Relaxed structures from a DFT study of Mo(HCl)(NH)Cl2 adsorbed on Mo/N-terminated β-Mo2N(001)

They can include metastable forms and reference structures, such as a clean host or a free molecule. Learned potentials proposed many of the starting structures, and made any amorphous part.

A slab (Cl3H2Mo73N37), relaxed in rev-vdW-DF2 with the first 72 atoms held:
115
Lattice="12.0037 0 0 -3.0009 9.0027 0 0 0 27.5" pbc="T T F"
Mo 1.511 1.5 6
Mo 7.512 1.5 6
Mo -1.49 4.501 6
Mo 4.511 4.501 6
Mo 1.51 7.502 6
Mo 7.512 7.502 6
N 0.01 0 6.094
N 6.012 0 6.094
N 3.011 3.001 6.094
N 9.013 3.001 6.094
N 0.01 6.002 6.094
N 6.012 6.002 6.094
Mo 4.511 1.5 6.189
Mo 10.513 1.5 6.189
Mo 1.511 4.501 6.189
Mo 7.512 4.501 6.189
Mo -1.49 7.502 6.189
Mo 4.511 7.502 6.189
Mo 3.011 0 7.997
Mo 9.013 0 7.997
Mo 0.01 3.001 7.997
Mo 6.012 3.001 7.997
Mo 3.011 6.002 7.997
Mo 9.013 6.002 7.997
N 1.511 1.5 8.091
N 7.512 1.5 8.091
N -1.49 4.501 8.091
N 4.511 4.501 8.091
N 1.51 7.502 8.091
N 7.512 7.502 8.091
Mo 0.01 0 8.185
Mo 6.012 0 8.185
Mo 3.011 3.001 8.185
Mo 9.013 3.001 8.185
Mo 0.01 6.002 8.185
Mo 6.012 6.002 8.185
Mo 4.511 1.5 9.993
Mo 10.513 1.5 9.993
Mo 1.511 4.501 9.993
Mo 7.512 4.501 9.993
Mo -1.49 7.502 9.993
Mo 4.511 7.502 9.993
N 3.011 0 10.088
N 9.013 0 10.088
N 0.01 3.001 10.088
N 6.012 3.001 10.088
N 3.011 6.002 10.088
N 9.013 6.002 10.088
Mo 1.511 1.5 10.182
Mo 7.512 1.5 10.182
Mo -1.49 4.501 10.182
Mo 4.511 4.501 10.182
Mo 1.51 7.502 10.182
Mo 7.512 7.502 10.182
Mo 0.01 0 11.99
Mo 6.012 0 11.99
Mo 3.011 3.001 11.99
Mo 9.013 3.001 11.99
Mo 0.01 6.002 11.99
Mo 6.012 6.002 11.99
N 4.511 1.5 12.084
N 10.513 1.5 12.084
N 1.511 4.501 12.084
N 7.512 4.501 12.084
N -1.49 7.502 12.084
N 4.511 7.502 12.084
Mo 3.011 0 12.178
Mo 9.013 0 12.178
Mo 0.01 3.001 12.178
Mo 6.012 3.001 12.178
Mo 3.011 6.002 12.178
Mo 9.013 6.002 12.178
N -0.012 6.029 14.037
N 6.023 5.989 14.045
N 0.004 0.007 14.054
Mo 1.507 1.532 14.123
N 2.993 3.017 14.066
N 9.005 3.001 14.053
Mo 4.496 4.496 14.121
Mo 1.554 7.496 14.131
N 3.019 8.995 14.063
Mo 4.508 1.5 14.229
Mo 7.51 1.469 14.153
Mo 1.502 4.53 14.249
Mo 10.494 4.516 14.152
Mo 7.53 7.492 14.155
Mo 10.52 1.517 14.262
Mo 7.554 4.542 14.25
Mo -1.544 7.464 14.254
Mo 4.511 7.49 14.254
Mo 9.02 0 15.977
Mo 11.969 0.002 16.05
Mo -0.01 3.001 15.963
Mo 6.029 2.999 16.022
Mo 9.034 3.016 16.044
Mo 2.967 5.942 16.004
Mo -0.001 5.988 16.026
Mo 9.009 6.005 15.983
Mo 6.019 6.073 16.033
Mo 3.011 0.017 16.062
Mo 5.915 0.101 16.134
Mo 3.076 2.975 16.142
N 1.44 1.536 16.233
N 4.566 4.551 16.202
N 7.58 1.472 16.271
N -1.502 4.523 16.339
N 1.521 7.462 16.252
N 7.531 7.503 16.357
Mo 4.472 1.499 17.916
N 3.151 0.181 18.072
Cl 2.211 4.527 18.153
Cl 6.157 3.122 18.498
H -0.402 8.776 18.831
H 3.002 3.296 19.663
Cl 3.522 2.305 20.401

A slab (Cl3H2Mo73N37), relaxed in rev-vdW-DF2 with the first 72 atoms held:
115
Lattice="12.0037 0 0 -3.0009 9.0027 0 0 0 27.5" pbc="T T F"
Mo 1.511 1.5 6
Mo 7.512 1.5 6
Mo -1.49 4.501 6
Mo 4.511 4.501 6
Mo 1.51 7.502 6
Mo 7.512 7.502 6
N 0.01 0 6.094
N 6.012 0 6.094
N 3.011 3.001 6.094
N 9.013 3.001 6.094
N 0.01 6.002 6.094
N 6.012 6.002 6.094
Mo 4.511 1.5 6.189
Mo 10.513 1.5 6.189
Mo 1.511 4.501 6.189
Mo 7.512 4.501 6.189
Mo -1.49 7.502 6.189
Mo 4.511 7.502 6.189
Mo 3.011 0 7.997
Mo 9.013 0 7.997
Mo 0.01 3.001 7.997
Mo 6.012 3.001 7.997
Mo 3.011 6.002 7.997
Mo 9.013 6.002 7.997
N 1.511 1.5 8.091
N 7.512 1.5 8.091
N -1.49 4.501 8.091
N 4.511 4.501 8.091
N 1.51 7.502 8.091
N 7.512 7.502 8.091
Mo 0.01 0 8.185
Mo 6.012 0 8.185
Mo 3.011 3.001 8.185
Mo 9.013 3.001 8.185
Mo 0.01 6.002 8.185
Mo 6.012 6.002 8.185
Mo 4.511 1.5 9.993
Mo 10.513 1.5 9.993
Mo 1.511 4.501 9.993
Mo 7.512 4.501 9.993
Mo -1.49 7.502 9.993
Mo 4.511 7.502 9.993
N 3.011 0 10.088
N 9.013 0 10.088
N 0.01 3.001 10.088
N 6.012 3.001 10.088
N 3.011 6.002 10.088
N 9.013 6.002 10.088
Mo 1.511 1.5 10.182
Mo 7.512 1.5 10.182
Mo -1.49 4.501 10.182
Mo 4.511 4.501 10.182
Mo 1.51 7.502 10.182
Mo 7.512 7.502 10.182
Mo 0.01 0 11.99
Mo 6.012 0 11.99
Mo 3.011 3.001 11.99
Mo 9.013 3.001 11.99
Mo 0.01 6.002 11.99
Mo 6.012 6.002 11.99
N 4.511 1.5 12.084
N 10.513 1.5 12.084
N 1.511 4.501 12.084
N 7.512 4.501 12.084
N -1.49 7.502 12.084
N 4.511 7.502 12.084
Mo 3.011 0 12.178
Mo 9.013 0 12.178
Mo 0.01 3.001 12.178
Mo 6.012 3.001 12.178
Mo 3.011 6.002 12.178
Mo 9.013 6.002 12.178
N -0.001 -0.001 14.043
N -0.01 6.024 14.037
Mo 1.486 1.526 14.06
N 2.991 3.01 14.068
N 9.007 2.998 14.056
N 6.021 5.978 14.057
Mo 1.547 7.498 14.116
N 3.021 8.995 14.06
Mo 4.516 1.51 14.229
Mo 7.504 1.475 14.159
Mo -1.499 4.502 14.161
Mo 1.5 4.519 14.248
Mo 4.499 4.472 14.168
Mo -1.546 7.452 14.249
Mo 7.529 7.492 14.157
Mo 10.502 1.496 14.257
Mo 7.554 4.535 14.259
Mo 4.501 7.475 14.254
Mo 3.011 0.009 16.037
Mo 9.016 0 15.981
Mo 0.079 3.039 16
Mo 6.029 3.006 16.046
Mo 9.05 3 16.047
Mo -0.003 5.983 16.025
Mo 3.026 6.024 15.965
Mo 6.004 6.049 16.046
Mo 9.015 6.006 15.984
Mo 8.943 8.98 16.04
Mo 5.911 0.097 16.132
N 1.46 1.471 16.136
Mo 3.081 2.972 16.144
N 1.535 7.446 16.245
N 7.574 1.475 16.276
N -1.502 4.517 16.334
N 4.526 4.561 16.284
N 7.508 7.483 16.361
Mo 4.452 1.474 17.913
N 3.127 0.154 18.041
Cl 1.437 3.719 18.152
Cl 6.132 3.087 18.531
H -0.415 8.732 18.8
H 2.5 2.701 19.632
Cl 3.438 2.123 20.4

A slab (Cl3H2Mo73N37, net moment 0.4 μB), relaxed in rev-vdW-DF2 with the first 72 atoms held:
115
Lattice="12.0037 0 0 -3.0009 9.0027 0 0 0 27.5" pbc="T T F"
Mo 1.511 1.5 6
Mo 7.512 1.5 6
Mo -1.49 4.501 6
Mo 4.511 4.501 6
Mo 1.51 7.502 6
Mo 7.512 7.502 6
N 0.01 0 6.094
N 6.012 0 6.094
N 3.011 3.001 6.094
N 9.013 3.001 6.094
N 0.01 6.002 6.094
N 6.012 6.002 6.094
Mo 4.511 1.5 6.189
Mo 10.513 1.5 6.189
Mo 1.511 4.501 6.189
Mo 7.512 4.501 6.189
Mo -1.49 7.502 6.189
Mo 4.511 7.502 6.189
Mo 3.011 0 7.997
Mo 9.013 0 7.997
Mo 0.01 3.001 7.997
Mo 6.012 3.001 7.997
Mo 3.011 6.002 7.997
Mo 9.013 6.002 7.997
N 1.511 1.5 8.091
N 7.512 1.5 8.091
N -1.49 4.501 8.091
N 4.511 4.501 8.091
N 1.51 7.502 8.091
N 7.512 7.502 8.091
Mo 0.01 0 8.185
Mo 6.012 0 8.185
Mo 3.011 3.001 8.185
Mo 9.013 3.001 8.185
Mo 0.01 6.002 8.185
Mo 6.012 6.002 8.185
Mo 4.511 1.5 9.993
Mo 10.513 1.5 9.993
Mo 1.511 4.501 9.993
Mo 7.512 4.501 9.993
Mo -1.49 7.502 9.993
Mo 4.511 7.502 9.993
N 3.011 0 10.088
N 9.013 0 10.088
N 0.01 3.001 10.088
N 6.012 3.001 10.088
N 3.011 6.002 10.088
N 9.013 6.002 10.088
Mo 1.511 1.5 10.182
Mo 7.512 1.5 10.182
Mo -1.49 4.501 10.182
Mo 4.511 4.501 10.182
Mo 1.51 7.502 10.182
Mo 7.512 7.502 10.182
Mo 0.01 0 11.99
Mo 6.012 0 11.99
Mo 3.011 3.001 11.99
Mo 9.013 3.001 11.99
Mo 0.01 6.002 11.99
Mo 6.012 6.002 11.99
N 4.511 1.5 12.084
N 10.513 1.5 12.084
N 1.511 4.501 12.084
N 7.512 4.501 12.084
N -1.49 7.502 12.084
N 4.511 7.502 12.084
Mo 3.011 0 12.178
Mo 9.013 0 12.178
Mo 0.01 3.001 12.178
Mo 6.012 3.001 12.178
Mo 3.011 6.002 12.178
Mo 9.013 6.002 12.178
Mo 7.511 1.519 14.034
N 9.018 3.011 14.043
N -2.991 8.998 14.043
N 6.021 0 14.063
Mo 1.534 1.491 14.069
N 2.997 3.019 14.057
N -0.01 6.029 14.056
N 6.01 5.992 14.072
Mo 4.534 1.523 14.214
Mo 10.521 1.501 14.248
Mo 4.509 4.463 14.186
Mo 10.492 4.506 14.165
Mo -1.558 7.452 14.23
Mo 1.521 7.544 14.191
Mo 7.536 7.479 14.167
Mo 1.499 4.548 14.251
Mo 7.527 4.515 14.262
Mo 4.46 7.475 14.278
Mo -0.014 2.995 15.943
Mo 6.033 8.969 15.947
Mo 11.929 0 16.044
Mo 9.095 3.044 16.043
Mo 0.009 6.006 16.043
Mo 3.009 6.023 15.995
Mo 8.998 5.984 15.978
Mo 2.97 0.004 16.074
N 1.416 1.522 16.131
N 7.662 1.481 16.076
Mo 5.999 2.846 16.095
Mo 3.09 3.047 16.123
Mo 5.999 6.03 16.06
Mo 5.916 0.118 16.162
N 4.555 4.562 16.325
N 1.527 7.44 16.338
N -1.472 4.55 16.369
N 7.519 7.464 16.363
N 5.916 1.438 17.862
Mo 4.017 1.431 17.951
Cl -0.66 8.712 18.507
H 6.656 1.484 18.573
Cl 2.493 3.3 18.567
Cl 4.39 1.539 20.74
H 3.616 2.587 20.703

A slab (Cl3H2Mo73N37), relaxed in rev-vdW-DF2 with the first 72 atoms held:
115
Lattice="12.0037 0 0 -3.0009 9.0027 0 0 0 27.5" pbc="T T F"
Mo 1.511 1.5 6
Mo 7.512 1.5 6
Mo -1.49 4.501 6
Mo 4.511 4.501 6
Mo 1.51 7.502 6
Mo 7.512 7.502 6
N 0.01 0 6.094
N 6.012 0 6.094
N 3.011 3.001 6.094
N 9.013 3.001 6.094
N 0.01 6.002 6.094
N 6.012 6.002 6.094
Mo 4.511 1.5 6.189
Mo 10.513 1.5 6.189
Mo 1.511 4.501 6.189
Mo 7.512 4.501 6.189
Mo -1.49 7.502 6.189
Mo 4.511 7.502 6.189
Mo 3.011 0 7.997
Mo 9.013 0 7.997
Mo 0.01 3.001 7.997
Mo 6.012 3.001 7.997
Mo 3.011 6.002 7.997
Mo 9.013 6.002 7.997
N 1.511 1.5 8.091
N 7.512 1.5 8.091
N -1.49 4.501 8.091
N 4.511 4.501 8.091
N 1.51 7.502 8.091
N 7.512 7.502 8.091
Mo 0.01 0 8.185
Mo 6.012 0 8.185
Mo 3.011 3.001 8.185
Mo 9.013 3.001 8.185
Mo 0.01 6.002 8.185
Mo 6.012 6.002 8.185
Mo 4.511 1.5 9.993
Mo 10.513 1.5 9.993
Mo 1.511 4.501 9.993
Mo 7.512 4.501 9.993
Mo -1.49 7.502 9.993
Mo 4.511 7.502 9.993
N 3.011 0 10.088
N 9.013 0 10.088
N 0.01 3.001 10.088
N 6.012 3.001 10.088
N 3.011 6.002 10.088
N 9.013 6.002 10.088
Mo 1.511 1.5 10.182
Mo 7.512 1.5 10.182
Mo -1.49 4.501 10.182
Mo 4.511 4.501 10.182
Mo 1.51 7.502 10.182
Mo 7.512 7.502 10.182
Mo 0.01 0 11.99
Mo 6.012 0 11.99
Mo 3.011 3.001 11.99
Mo 9.013 3.001 11.99
Mo 0.01 6.002 11.99
Mo 6.012 6.002 11.99
N 4.511 1.5 12.084
N 10.513 1.5 12.084
N 1.511 4.501 12.084
N 7.512 4.501 12.084
N -1.49 7.502 12.084
N 4.511 7.502 12.084
Mo 3.011 0 12.178
Mo 9.013 0 12.178
Mo 0.01 3.001 12.178
Mo 6.012 3.001 12.178
Mo 3.011 6.002 12.178
Mo 9.013 6.002 12.178
Mo 4.511 4.47 13.884
N 5.997 0.013 14.042
Mo 1.504 1.482 14.034
N 9.012 3.005 14.048
Mo 7.546 1.475 14.091
N 3.01 3.01 14.092
N 0.008 6.01 14.07
N 6.001 5.986 14.088
N 8.995 8.985 14.051
Mo -1.495 4.511 14.174
Mo 1.478 7.544 14.169
Mo 7.51 7.467 14.185
Mo 4.54 7.552 14.238
Mo 4.485 1.515 14.287
Mo 10.503 1.492 14.255
Mo 1.497 4.46 14.265
Mo 7.532 4.528 14.271
Mo -1.483 7.501 14.272
N 4.553 4.513 15.919
Mo 3.004 0.006 15.973
Mo 5.987 0.031 16.028
Mo 9.04 0.011 15.979
Mo 0.004 2.995 15.953
Mo 9.024 3.037 16.038
Mo 9.023 5.979 15.998
Mo 3.088 6.095 15.984
Mo 8.984 8.987 16.044
Mo 0.061 5.988 16.057
Mo 6.025 6.126 16.127
N 1.47 1.483 16.162
N 7.591 1.452 16.224
Mo 2.946 2.998 16.218
Mo 6.08 2.994 16.181
N -1.467 4.507 16.355
N 1.492 7.547 16.351
N 7.572 7.518 16.393
N 4.45 6.232 17.617
Mo 4.526 4.234 17.895
H 4.409 6.931 18.368
Cl 6.206 2.585 18.669
Cl 2.798 2.679 18.68
Cl 4.769 4.924 20.542
H 5.79 4.12 20.653

A slab (Cl3H2Mo73N37), relaxed in rev-vdW-DF2 with the first 72 atoms held:
115
Lattice="12.0037 0 0 -3.0009 9.0027 0 0 0 27.5" pbc="T T F"
Mo 1.511 1.5 6
Mo 7.512 1.5 6
Mo -1.49 4.501 6
Mo 4.511 4.501 6
Mo 1.51 7.502 6
Mo 7.512 7.502 6
N 0.01 0 6.094
N 6.012 0 6.094
N 3.011 3.001 6.094
N 9.013 3.001 6.094
N 0.01 6.002 6.094
N 6.012 6.002 6.094
Mo 4.511 1.5 6.189
Mo 10.513 1.5 6.189
Mo 1.511 4.501 6.189
Mo 7.512 4.501 6.189
Mo -1.49 7.502 6.189
Mo 4.511 7.502 6.189
Mo 3.011 0 7.997
Mo 9.013 0 7.997
Mo 0.01 3.001 7.997
Mo 6.012 3.001 7.997
Mo 3.011 6.002 7.997
Mo 9.013 6.002 7.997
N 1.511 1.5 8.091
N 7.512 1.5 8.091
N -1.49 4.501 8.091
N 4.511 4.501 8.091
N 1.51 7.502 8.091
N 7.512 7.502 8.091
Mo 0.01 0 8.185
Mo 6.012 0 8.185
Mo 3.011 3.001 8.185
Mo 9.013 3.001 8.185
Mo 0.01 6.002 8.185
Mo 6.012 6.002 8.185
Mo 4.511 1.5 9.993
Mo 10.513 1.5 9.993
Mo 1.511 4.501 9.993
Mo 7.512 4.501 9.993
Mo -1.49 7.502 9.993
Mo 4.511 7.502 9.993
N 3.011 0 10.088
N 9.013 0 10.088
N 0.01 3.001 10.088
N 6.012 3.001 10.088
N 3.011 6.002 10.088
N 9.013 6.002 10.088
Mo 1.511 1.5 10.182
Mo 7.512 1.5 10.182
Mo -1.49 4.501 10.182
Mo 4.511 4.501 10.182
Mo 1.51 7.502 10.182
Mo 7.512 7.502 10.182
Mo 0.01 0 11.99
Mo 6.012 0 11.99
Mo 3.011 3.001 11.99
Mo 9.013 3.001 11.99
Mo 0.01 6.002 11.99
Mo 6.012 6.002 11.99
N 4.511 1.5 12.084
N 10.513 1.5 12.084
N 1.511 4.501 12.084
N 7.512 4.501 12.084
N -1.49 7.502 12.084
N 4.511 7.502 12.084
Mo 3.011 0 12.178
Mo 9.013 0 12.178
Mo 0.01 3.001 12.178
Mo 6.012 3.001 12.178
Mo 3.011 6.002 12.178
Mo 9.013 6.002 12.178
Mo 7.525 1.475 14.047
N 3.01 3.01 14.033
N 9.014 3.001 14.048
N 3.014 9.001 14.02
N 0.017 0.003 14.059
Mo 1.54 1.508 14.149
Mo 4.491 4.498 14.115
N -0.005 6.014 14.055
N 6.026 5.993 14.053
Mo 1.517 7.535 14.143
Mo 10.495 4.507 14.167
Mo 7.57 4.558 14.236
Mo 7.526 7.496 14.166
Mo 4.506 1.48 14.259
Mo 10.51 1.499 14.263
Mo 1.509 4.53 14.254
Mo -1.514 7.491 14.264
Mo 4.508 7.487 14.255
Mo 9.004 0.011 15.966
Mo -0.013 2.999 15.968
Mo 9.047 3.034 16.049
Mo 0.013 5.974 16.043
Mo 3.016 6.001 15.972
Mo 6.021 6.038 16.046
Mo 8.999 5.998 15.98
Mo 3.021 0.037 16.114
Mo 11.961 0.008 16.053
Mo 3.036 2.988 16.099
N 1.446 1.525 16.247
N 7.566 1.509 16.162
Mo 5.935 2.908 16.152
N 4.525 4.563 16.237
Mo 2.961 9.001 16.159
N 1.495 7.45 16.264
N -1.495 4.528 16.362
N 7.517 7.503 16.358
Mo 4.766 1.683 17.986
N 5.961 0.211 18.146
Cl -0.23 8.845 18.539
Cl 2.97 3.273 18.577
H 3.224 8.629 18.944
Cl 5.52 2.2 20.493
H 4.459 2.884 20.81
